Relaxed surfaces of GePbO4 (P2/c)

Miller indices refer to the conventional cell with roughly a = 4.7 Å, b = 5.7 Å, c = 5.0 Å, beta = 91.0°. A slab's termination, or an adsorbate's site, needn't be the most stable one. Unless it was free, the lattice is the bulk crystal's, which may come from another functional.

A (001) slab (12 Ge, 48 O and 12 Pb atoms), relaxed in r2SCAN with the first 32 atoms held:
72
Lattice="4.7396 0 0 0 11.33 0 0 0 29.5655" pbc="T T F"
O 1.002 3.527 11.979
O 1.002 9.192 11.979
O 0.81 0.513 12.258
O 0.81 6.178 12.258
O 3.492 5.152 12.749
O 3.492 10.817 12.749
O 3.299 2.138 13.028
O 3.299 7.803 13.028
Ge 4.411 0.852 13.766
Pb 2.041 3.922 13.766
Ge 4.411 6.517 13.766
Pb 2.041 9.587 13.766
O 0.783 2.138 14.504
O 0.783 7.803 14.504
O 0.591 5.152 14.783
O 0.591 10.817 14.783
O 3.272 0.513 15.273
O 3.272 6.178 15.273
O 3.08 3.527 15.552
O 3.08 9.192 15.552
Pb 1.822 1.743 16.29
Ge 4.192 4.813 16.29
Pb 1.822 7.408 16.29
Ge 4.192 10.478 16.29
O 0.564 3.527 17.028
O 0.564 9.192 17.028
O 0.371 0.513 17.307
O 0.371 6.178 17.307
O 3.053 5.152 17.797
O 3.053 10.817 17.797
O 2.861 2.138 18.076
O 2.861 7.803 18.076
O 4.466 9.766 6.495
O 0.759 10.43 6.66
O 4.305 6.023 7.336
O 3.835 1.543 7.732
O 3.892 7.467 7.687
Pb 2.706 3.601 8.287
Pb 2.507 9.525 8.432
Ge 0.013 0.945 9.021
Ge 0.118 6.503 8.981
O 1.31 7.759 9.346
O 1.295 2.093 9.393
O 0.795 10.723 9.555
O 0.931 5.045 9.677
O 3.595 0.506 10.346
O 3.633 6.186 10.269
O 3.524 3.462 10.405
O 3.473 9.154 10.445
Ge 4.586 4.744 11.198
Ge 4.559 10.412 11.237
Pb 2.223 1.847 11.281
Pb 2.235 7.461 11.263
Ge 4.048 0.924 18.822
Pb 1.623 3.877 18.789
Pb 1.64 9.481 18.773
Ge 4.014 6.583 18.862
O 0.396 2.176 19.61
O 0.337 7.868 19.651
O 0.268 10.823 19.704
O 0.226 5.147 19.785
O 2.928 6.281 20.381
O 3.089 0.62 20.54
O 2.549 3.573 20.69
O 2.565 9.241 20.657
Ge 3.858 10.376 21.029
Ge 3.748 4.822 21.085
Pb 1.352 1.84 21.608
Pb 1.167 7.704 21.761
O 0.01 9.788 22.337
O 4.675 3.83 22.36
O 4.297 5.313 22.72

A (001) slab (12 Ge, 48 O and 12 Pb atoms), relaxed in r2SCAN with the first 32 atoms held:
72
Lattice="4.7396 0 0 0 11.33 0 0 0 29.5655" pbc="T T F"
O 1.002 3.527 11.979
O 1.002 9.192 11.979
O 0.81 0.513 12.258
O 0.81 6.178 12.258
O 3.492 5.152 12.749
O 3.492 10.817 12.749
O 3.299 2.138 13.028
O 3.299 7.803 13.028
Ge 4.411 0.852 13.766
Pb 2.041 3.922 13.766
Ge 4.411 6.517 13.766
Pb 2.041 9.587 13.766
O 0.783 2.138 14.504
O 0.783 7.803 14.504
O 0.591 5.152 14.783
O 0.591 10.817 14.783
O 3.272 0.513 15.273
O 3.272 6.178 15.273
O 3.08 3.527 15.552
O 3.08 9.192 15.552
Pb 1.822 1.743 16.29
Ge 4.192 4.813 16.29
Pb 1.822 7.408 16.29
Ge 4.192 10.478 16.29
O 0.564 3.527 17.028
O 0.564 9.192 17.028
O 0.371 0.513 17.307
O 0.371 6.178 17.307
O 3.053 5.152 17.797
O 3.053 10.817 17.797
O 2.861 2.138 18.076
O 2.861 7.803 18.076
O 4.468 9.792 6.396
O 0.759 10.449 6.562
O 4.309 6.029 7.333
O 3.835 1.545 7.731
O 3.908 7.478 7.681
Pb 2.703 3.603 8.29
Pb 2.509 9.522 8.435
Ge 0.011 0.945 9.02
Ge 0.119 6.504 8.98
O 1.312 7.757 9.35
O 1.295 2.09 9.394
O 0.787 10.717 9.542
O 0.929 5.043 9.675
O 3.595 0.506 10.347
O 3.632 6.185 10.266
O 3.523 3.462 10.406
O 3.473 9.153 10.449
Ge 4.586 4.745 11.197
Ge 4.557 10.41 11.237
Pb 2.223 1.847 11.281
Pb 2.237 7.46 11.263
Ge 4.048 0.924 18.822
Pb 1.623 3.877 18.789
Pb 1.64 9.481 18.773
Ge 4.014 6.583 18.862
O 0.396 2.176 19.61
O 0.337 7.868 19.651
O 0.268 10.823 19.704
O 0.226 5.147 19.785
O 2.928 6.281 20.381
O 3.089 0.62 20.54
O 2.549 3.573 20.69
O 2.565 9.24 20.656
Ge 3.858 10.376 21.029
Ge 3.748 4.822 21.084
Pb 1.352 1.84 21.608
Pb 1.166 7.704 21.761
O 0.01 9.787 22.337
O 4.674 3.83 22.36
O 4.299 5.315 22.719

A (11-1) slab (8 Ge, 32 O and 8 Pb atoms), relaxed in r2SCAN:
48
Lattice="6.6323 0 0 -3.0738 6.7163 0 0 0 25.6893" pbc="T T F"
O 2.155 5.032 7.231
O -0.615 4.973 7.31
O 4.439 2.732 7.521
O 0.473 2.356 8.024
O 2.723 0.652 8.118
Pb 2.499 3.088 8.095
Ge 0.814 5.889 8.092
Pb 0.714 0.044 8.476
Ge -0.934 3.602 8.486
O 5.258 0.244 8.925
O 4.296 4.768 9.308
O 0.47 4.693 9.448
O -1.294 2.894 10.283
O 2.587 2.944 10.267
O 0.915 0.785 10.587
Ge 3.967 4.058 11.031
Pb 5.495 0.923 11.121
O 3.459 0.368 11.199
O 2.701 5.367 11.418
Ge 2.195 1.657 11.616
Pb 0.686 4.793 11.554
O -1.371 4.931 12.02
O 0.804 2.803 12.34
O 3.562 2.773 12.406
O 1.785 0.94 13.349
O 5.659 0.97 13.283
O 0.886 5.528 13.67
Ge 0.394 2.086 14.073
Pb -1.171 5.666 14.135
O 3.447 5.092 14.271
O -0.87 3.374 14.49
Pb 3.726 2.819 14.569
Ge 2.181 6.401 14.658
O 1.674 2.958 15.103
O 0.002 0.799 15.422
O 3.883 0.849 15.406
O -0.955 5.765 16.242
O 1.851 5.691 16.381
O 3.963 3.498 16.765
Ge 3.523 0.141 17.203
Pb 1.875 3.698 17.214
Pb 0.09 0.654 17.594
O -0.134 3.091 17.571
Ge -1.299 4.57 17.598
O 2.116 1.386 17.665
O 4.782 1.011 18.168
O 0.13 5.486 18.38
O 3.992 5.427 18.459
